Relaxed structures: Fm-3m KF(100) on Fd-3m La2Hf2O7(110)

6 cells of KF(100) on 1 of La2Hf2O7(110), with [011] along [1-10]; the film is strained by +1.7% and −4.1% in the plane and +0.6% along its normal. The learned potential PET-MAD placed the film on the substrate, for up to three pairs of terminations. DFT then relaxed up to 6 Å on each side of the interface, with the rest of the substrate held and the rest of the film rigid, and the same atoms of each slab alone.

The interface (42 F, 20 Hf, 42 K, 20 La and 70 O atoms), relaxed in r2SCAN+rVV10:
194
Lattice="7.5917 0 0 0 10.7363 0 0 0 51.2" pbc="T T F"
O 1.687 8.109 6.784
O 5.905 8.106 6.789
La 3.79 9.571 6.994
Hf 7.59 9.229 7.128
O 1.476 0.012 7.345
O 6.118 0.011 7.344
O 3.797 0.723 8.623
La 1.924 6.697 8.756
La 5.668 6.697 8.755
O 3.793 8.301 8.811
Hf 1.805 1.203 8.946
Hf 5.788 1.2 8.946
O 0 2.124 8.876
O 3.796 5.185 8.865
O 0.001 5.505 8.893
O 0.002 8.545 8.94
O 2.256 2.701 10.311
O 5.335 2.703 10.308
O 1.581 10.7 10.448
O 6.01 10.699 10.45
La 7.59 4.045 10.611
Hf 3.795 4.097 10.636
Hf 0 9.323 10.838
La 3.795 9.255 10.852
O 2.236 5.364 11.133
O 5.355 5.362 11.135
O 1.579 8.074 11.124
O 6.014 8.072 11.121
O 3.796 0 12.657
La 1.898 1.342 12.657
La 5.694 1.342 12.657
O 0 2.684 12.657
O 3.796 3.165 12.657
O 0 5.849 12.657
Hf 1.898 6.71 12.657
Hf 5.694 6.71 12.657
O 3.796 7.572 12.657
O 0 10.256 12.657
O 2.238 5.368 14.215
O 5.354 5.368 14.215
O 1.558 8.052 14.215
O 6.034 8.052 14.215
La 0 4.026 14.555
Hf 3.796 4.026 14.555
Hf 0 9.394 14.555
La 3.796 9.394 14.555
O 1.558 0 14.895
O 6.034 0 14.895
O 2.238 2.684 14.895
O 5.354 2.684 14.895
O 3.796 0.481 16.453
Hf 1.898 1.342 16.453
Hf 5.694 1.342 16.453
O 0 2.203 16.453
O 3.796 4.887 16.453
O 0 5.368 16.453
La 1.898 6.71 16.453
La 5.694 6.71 16.453
O 3.796 8.052 16.453
O 0 8.533 16.453
O 1.558 0 18.011
O 6.034 0 18.011
O 2.238 2.684 18.011
O 5.354 2.684 18.011
La 0 4.026 18.351
Hf 3.796 4.026 18.351
Hf 0 9.394 18.351
La 3.796 9.394 18.351
O 2.238 5.368 18.691
O 5.354 5.368 18.691
O 1.558 8.052 18.691
O 6.034 8.052 18.691
O 3.795 0.045 20.224
La 1.923 1.433 20.234
La 5.666 1.437 20.235
O 0 5.87 20.202
Hf 1.885 6.659 20.239
Hf 5.707 6.659 20.238
O 3.796 7.563 20.238
O 0.001 10.297 20.248
O -0.001 2.732 20.304
O 3.796 3.188 20.288
O 2.225 5.349 21.786
O 5.368 5.348 21.785
O 1.553 8.049 21.769
O 6.039 8.049 21.77
La 3.796 9.254 21.99
Hf 0 9.336 22.065
Hf 3.796 4.119 22.333
La 0 4.02 22.372
O 1.616 10.697 22.469
O 5.975 10.696 22.468
O 2.252 2.717 22.63
O 5.339 2.716 22.629
Hf 1.813 1.203 23.961
Hf 5.779 1.202 23.961
O 3.796 8.273 24.013
O 0.001 8.623 23.98
O 0 2.117 24.056
O 3.797 5.193 24.071
O 0.001 5.495 24.083
La 1.905 6.767 24.078
La 5.687 6.766 24.078
O 3.796 0.826 24.343
O 1.482 0.062 25.623
O 6.111 0.062 25.622
Hf 0 9.277 25.878
La 3.795 9.582 25.887
O 1.71 8.108 26.066
O 5.883 8.107 26.065
F 0 9.531 28.034
K 1.82 0.757 28.347
K 5.773 0.757 28.348
K 1.902 4.206 28.344
K 5.689 4.205 28.344
F 3.796 9.611 28.312
F 3.796 2.375 28.459
F 0 2.478 28.59
F 3.796 5.932 28.627
K 1.887 7.606 28.576
K 5.703 7.608 28.575
F 7.591 5.909 28.681
F 1.876 0.586 31.055
F 5.714 0.586 31.056
K 0 2.435 31.144
K 3.795 2.4 31.082
F 1.915 4.183 31.133
F 5.674 4.182 31.133
K -0.001 9.566 31.147
K 3.795 9.581 31.103
K 7.59 5.94 31.199
K 3.796 5.963 31.181
F 1.89 7.811 31.175
F 5.699 7.811 31.175
K 1.897 0.619 33.791
K 5.692 0.619 33.791
F 3.795 2.408 33.791
F 7.59 2.408 33.791
K 1.897 4.198 33.791
K 5.692 4.198 33.791
F 3.795 5.987 33.791
F 7.59 5.987 33.791
K 1.897 7.777 33.791
K 5.692 7.777 33.791
F 3.795 9.566 33.791
F 7.59 9.566 33.791
F 1.897 0.619 36.445
F 5.692 0.619 36.445
K 3.795 2.408 36.445
K 7.59 2.408 36.445
F 1.897 4.198 36.445
F 5.692 4.198 36.445
K 3.795 5.987 36.445
K 7.59 5.987 36.445
F 1.897 7.777 36.445
F 5.692 7.777 36.445
K 3.795 9.566 36.445
K 7.59 9.566 36.445
K 1.897 0.619 39.099
K 5.692 0.619 39.099
F 3.795 2.408 39.099
F 7.59 2.408 39.099
K 1.897 4.198 39.099
K 5.692 4.198 39.099
F 3.795 5.987 39.099
F 7.59 5.987 39.099
K 1.897 7.777 39.099
K 5.692 7.777 39.099
F 3.795 9.566 39.099
F 7.59 9.566 39.099
F 1.901 0.625 41.765
F 5.697 0.625 41.765
K 0.008 2.416 41.754
K 3.804 2.416 41.754
F 1.901 4.204 41.765
F 5.697 4.204 41.765
K 0.008 5.995 41.754
K 3.804 5.995 41.754
F 1.901 7.783 41.765
F 5.697 7.783 41.765
K 0.008 9.574 41.754
K 3.804 9.574 41.754
K 1.897 0.619 44.412
K 5.693 0.619 44.412
F 3.795 2.408 44.387
F 7.591 2.408 44.387
K 1.897 4.197 44.412
K 5.693 4.197 44.412
F 3.795 5.986 44.387
F 7.591 5.986 44.387
K 1.897 7.776 44.412
K 5.693 7.776 44.412
F 3.795 9.565 44.387
F 7.591 9.565 44.387

The strained slab of Fm-3m KF(100) alone (42 F and 42 K atoms), relaxed in r2SCAN+rVV10:
84
Lattice="7.5917 0 0 0 10.7363 0 0 0 30.24" pbc="T T F"
K 1.896 0.626 7.153
K 5.692 0.626 7.153
F 3.794 2.415 7.172
F 7.59 2.415 7.172
K 1.896 4.204 7.153
K 5.692 4.204 7.153
F 3.794 5.994 7.172
F 7.59 5.994 7.172
K 1.896 7.783 7.153
K 5.692 7.783 7.153
F 3.794 9.572 7.172
F 7.59 9.572 7.172
F 1.896 0.626 9.806
F 5.691 0.626 9.806
K 3.794 2.415 9.813
K 7.59 2.415 9.813
F 1.896 4.205 9.806
F 5.691 4.205 9.806
K 3.794 5.994 9.813
K 7.59 5.994 9.813
F 1.896 7.784 9.806
F 5.691 7.784 9.806
K 3.794 9.573 9.813
K 7.59 9.573 9.813
K 1.896 0.625 12.466
K 5.692 0.625 12.466
F 3.794 2.415 12.466
F 7.59 2.415 12.466
K 1.896 4.204 12.466
K 5.692 4.204 12.466
F 3.794 5.993 12.466
F 7.59 5.993 12.466
K 1.896 7.783 12.466
K 5.692 7.783 12.466
F 3.794 9.572 12.466
F 7.59 9.572 12.466
F 1.896 0.625 15.12
F 5.692 0.625 15.12
K 3.794 2.415 15.12
K 7.59 2.415 15.12
F 1.896 4.204 15.12
F 5.692 4.204 15.12
K 3.794 5.993 15.12
K 7.59 5.993 15.12
F 1.896 7.783 15.12
F 5.692 7.783 15.12
K 3.794 9.572 15.12
K 7.59 9.572 15.12
K 1.896 0.625 17.774
K 5.692 0.625 17.774
F 3.794 2.415 17.774
F 7.59 2.415 17.774
K 1.896 4.204 17.774
K 5.692 4.204 17.774
F 3.794 5.993 17.774
F 7.59 5.993 17.774
K 1.896 7.783 17.774
K 5.692 7.783 17.774
F 3.794 9.572 17.774
F 7.59 9.572 17.774
F 1.901 0.632 20.44
F 5.697 0.632 20.44
K 0.008 2.422 20.429
K 3.804 2.422 20.429
F 1.901 4.21 20.44
F 5.697 4.21 20.44
K 0.008 6.001 20.429
K 3.804 6.001 20.429
F 1.901 7.789 20.44
F 5.697 7.789 20.44
K 0.008 9.58 20.429
K 3.804 9.58 20.429
K 1.897 0.625 23.087
K 5.693 0.625 23.087
F 3.795 2.414 23.062
F 7.591 2.414 23.062
K 1.897 4.204 23.087
K 5.693 4.204 23.087
F 3.795 5.993 23.062
F 7.591 5.993 23.062
K 1.897 7.783 23.087
K 5.693 7.783 23.087
F 3.795 9.571 23.062
F 7.591 9.571 23.062
